Relaxed surfaces of BiWNb5Ta (Pmm2)

Miller indices refer to the conventional cell with roughly a = 5.3 Å, b = 5.3 Å, c = 5.3 Å. A slab's termination, or an adsorbate's site, needn't be the most stable one. Unless it was free, the lattice is the bulk crystal's, which may come from another functional.

A (010) slab (3 Bi, 15 Nb, 3 Ta and 3 W atoms), relaxed in r2SCAN with the first 8 atoms held:
24
Lattice="5.2639 0 0 0 5.3101 0 0 0 29.3797" pbc="T T F"
Nb 2.632 0.005 12.74
Ta 0 1.392 13.995
W 2.632 2.646 13.995
Nb 0 3.934 13.995
Nb 2.632 0.005 15.25
Nb 1.38 2.65 16.64
Nb 3.884 2.65 16.64
Bi 0 5.302 16.64
Nb 2.632 0.59 7.502
W 2.632 2.819 8.694
Nb 0 4.061 8.685
Ta 0 1.458 8.813
Nb 2.632 5.306 9.928
Nb 1.37 2.615 11.364
Nb 3.894 2.615 11.364
Bi 0 5.268 11.361
Nb 2.632 0.012 18.045
W 2.632 2.66 19.208
Ta 0 1.369 19.306
Nb 0 3.966 19.314
Nb 2.632 0.021 20.646
Nb 1.361 2.663 21.628
Nb 3.903 2.663 21.628
Bi 0 0.007 22.212

A (001) slab (3 Bi, 15 Nb, 3 Ta and 3 W atoms), relaxed in r2SCAN with the first 8 atoms held:
24
Lattice="5.2639 0 0 0 5.2899 0 0 0 29.4618" pbc="T T F"
Nb 0 2.645 12.76
Nb 1.38 0 14.044
Nb 3.884 0 14.044
W 2.632 2.645 14.048
Ta 0 2.645 15.302
Bi 0 0 16.702
Nb 2.632 1.39 16.688
Nb 2.632 3.9 16.688
Nb 0 2.645 7.516
W 2.632 2.645 8.669
Nb 1.336 0 8.794
Nb 3.928 0 8.794
Ta 0 2.645 9.989
Bi 0 0 11.412
Nb 2.632 1.381 11.382
Nb 2.632 3.908 11.382
Nb 0 2.645 18.088
W 2.632 2.645 19.276
Nb 1.348 0 19.371
Nb 3.916 0 19.371
Ta 0 2.645 20.707
Nb 2.632 1.381 21.702
Nb 2.632 3.909 21.702
Bi 0 0 22.283

A (100) slab (3 Bi, 15 Nb, 3 Ta and 3 W atoms), relaxed in r2SCAN with the first 8 atoms held:
24
Lattice="5.2899 0 0 0 5.3101 0 0 0 29.3122" pbc="T T F"
Bi 0 0.008 12.714
Nb 2.645 1.376 12.714
Ta 2.645 3.918 12.714
Nb 0 2.66 14.094
W 2.645 2.664 15.346
Nb 1.39 5.305 15.346
Nb 3.9 5.305 15.346
Nb 0 2.66 16.598
Bi 0 5.287 7.151
Nb 2.645 1.377 7.693
Ta 2.645 3.966 7.816
Nb 0 2.627 8.704
Nb 1.354 5.308 10.065
Nb 3.936 5.308 10.065
W 2.645 2.645 10.158
Nb 0 2.657 11.327
Bi 0 0.009 17.957
Nb 2.645 1.368 17.974
Ta 2.645 3.923 17.983
Nb 0 2.662 19.344
Nb 1.353 0.001 20.551
Nb 3.937 0.001 20.551
W 2.645 2.67 20.661
Nb 0 2.657 21.761

A (120) slab (10 Bi, 50 Nb, 10 Ta and 10 W atoms), relaxed in r2SCAN:
80
Lattice="10.6201 0 0 0 11.7821 0 0 0 26.7168" pbc="T T F"
W 2.694 1.185 7.896
Bi 0.012 9.422 8.223
Bi 5.276 9.4 8.219
Nb 2.613 7.75 8.291
Nb 7.936 7.904 8.381
Nb 0.184 0.693 8.615
Nb 5.107 0.662 8.584
Nb 6.609 3.608 8.699
Nb 5.235 6.39 8.726
Nb 10.511 6.397 8.728
Nb 1.311 3.634 8.785
Ta 3.975 3.58 8.863
Ta 9.291 3.596 8.867
Nb 2.657 10.496 9.262
Nb 7.971 10.467 9.336
W 2.626 5.832 9.884
W 7.927 5.817 9.85
Nb 8.016 1.082 10.294
Nb 2.672 1.092 10.453
Nb 1.357 8.244 10.896
Ta 3.936 8.239 10.913
Nb 6.641 8.239 10.911
Ta 9.274 8.246 10.923
Nb 0.054 11.122 10.904
Nb 5.259 11.109 10.9
Nb 5.325 5.284 10.996
Nb 10.604 5.297 11.01
Bi 0.055 2.307 11.082
Bi 5.367 2.293 11.053
Nb 8.014 3.541 11.634
Nb 2.704 3.575 11.698
W 2.675 10.562 12.146
W 7.986 10.571 12.082
Nb 2.679 5.808 12.841
Nb 7.991 5.797 12.809
Nb 0.018 9.995 13.207
Nb 5.304 9.986 13.201
Nb 6.71 1.132 13.321
Ta 9.247 1.127 13.326
Nb 1.399 1.151 13.396
Ta 3.937 1.155 13.391
Bi 0.024 7.038 13.363
Bi 5.334 7.026 13.354
Nb 5.328 4.069 13.509
Nb 10.615 4.078 13.516
Nb 2.68 8.267 13.908
Nb 7.989 8.256 13.876
W 2.676 3.493 14.635
W 7.985 3.502 14.571
Nb 8.014 10.489 15.019
Nb 2.704 10.523 15.083
Bi 5.365 11.757 15.635
Nb 0.014 8.78 15.721
Nb 5.293 8.767 15.707
Bi 0.057 11.771 15.664
Nb 5.364 2.942 15.813
Nb 10.569 2.956 15.817
Nb 1.331 5.825 15.805
Ta 3.964 5.818 15.794
Nb 6.667 5.82 15.821
Ta 9.246 5.825 15.804
Nb 7.982 1.19 16.264
Nb 2.706 1.2 16.423
W 7.936 8.232 16.833
W 2.617 8.247 16.867
Nb 2.661 3.598 17.381
Nb 7.967 3.568 17.455
Ta 3.981 10.468 17.85
Nb 6.621 10.43 17.932
Ta 9.285 10.484 17.854
Nb 5.2 7.667 17.989
Nb 10.545 7.674 17.991
Nb 1.299 10.457 18.018
Nb 5.495 1.589 18.102
Nb 10.418 1.62 18.133
Nb 2.626 6.16 18.336
Nb 7.923 6.314 18.426
Bi 5.322 4.642 18.494
Bi 10.586 4.665 18.498
W 8.004 1.097 18.82
